Relaxed crystal structures

ZnAl2S4 (I-4), relaxed in r2SCAN+rVV10:
{"group": "I-4", "cell": {"a": 5.278, "c": 10.316}, "sites": [["Zn", "2a", 0, 0, 0], ["Al", "2b", 0, 0, 0.5], ["Al", "2c", 0, 0.5, 0.25], ["S", "8g", 0.2588, 0.2538, 0.13]]}

Li2ZnS2 (P-4m2), relaxed in r2SCAN+rVV10:
{"group": "P-4m2", "cell": {"a": 3.858, "c": 5.62}, "sites": [["Zn", "1a", 0, 0, 0], ["Li", "1c", 0.5, 0.5, 0.5], ["Li", "1d", 0, 0, 0.5], ["S", "2g", 0, 0.5, 0.2455]]}

Li2ZnS2 (P-4m2), relaxed in r2SCAN+rVV10:
{"group": "P-4m2", "cell": {"a": 3.916, "c": 5.709}, "sites": [["Zn", "1a", 0, 0, 0], ["Li", "1b", 0.5, 0.5, 0], ["Li", "1c", 0.5, 0.5, 0.5], ["S", "2g", 0, 0.5, 0.2344]]}

Li2ZnS2 (P-4m2), relaxed in r2SCAN+rVV10:
{"group": "P-4m2", "cell": {"a": 3.892, "c": 5.899}, "sites": [["Zn", "1a", 0, 0, 0], ["Li", "1b", 0.5, 0.5, 0], ["Li", "1d", 0, 0, 0.5], ["S", "2g", 0, 0.5, 0.229]]}

Zn2SiS4 (I-42m), relaxed in r2SCAN+rVV10:
{"group": "I-42m", "cell": {"a": 5.43, "c": 9.639}, "sites": [["Si", "2a", 0, 0, 0], ["Zn", "4d", 0, 0.5, 0.25], ["S", "8i", 0.2378, 0.2378, 0.1137]]}

Zn2SiS4 (I-4), relaxed in r2SCAN+rVV10:
{"group": "I-4", "cell": {"a": 5.13, "c": 10.465}, "sites": [["Si", "2a", 0, 0, 0], ["Zn", "2b", 0, 0, 0.5], ["Zn", "2c", 0, 0.5, 0.25], ["S", "8g", 0.2466, 0.2185, 0.1252]]}

Zn2SiS4 (Pmn21), relaxed in r2SCAN+rVV10:
{"group": "Pmn2_1", "cell": {"a": 7.584, "b": 6.214, "c": 6.017}, "sites": [["Zn", "4b", 0.2465, 0.3203, 0], ["Si", "2a", 0, 0.8225, -0.0031], ["S", "4b", 0.2401, 0.68, 0.8877], ["S", "2a", 0, 0.1409, 0.8634], ["S", "2a", 0, 0.8302, 0.3512]]}

ZnAl2S4 (Pc), relaxed in r2SCAN+rVV10:
{"group": "Pn", "cell": {"a": 7.462, "b": 6.383, "c": 6.078, "beta": 90.13}, "sites": [["Zn", "2a", 0.247, 0.3366, 0], ["Al", "2a", 0.7499, 0.3303, -0.0007], ["Al", "2a", -0.0013, 0.8287, -0.0028], ["S", "2a", 0.2521, 0.6807, 0.8718], ["S", "2a", 0.7465, 0.6665, 0.8848], ["S", "2a", 0.9931, 0.1604, 0.8677], ["S", "2a", 0.0032, 0.8318, 0.3695]]}
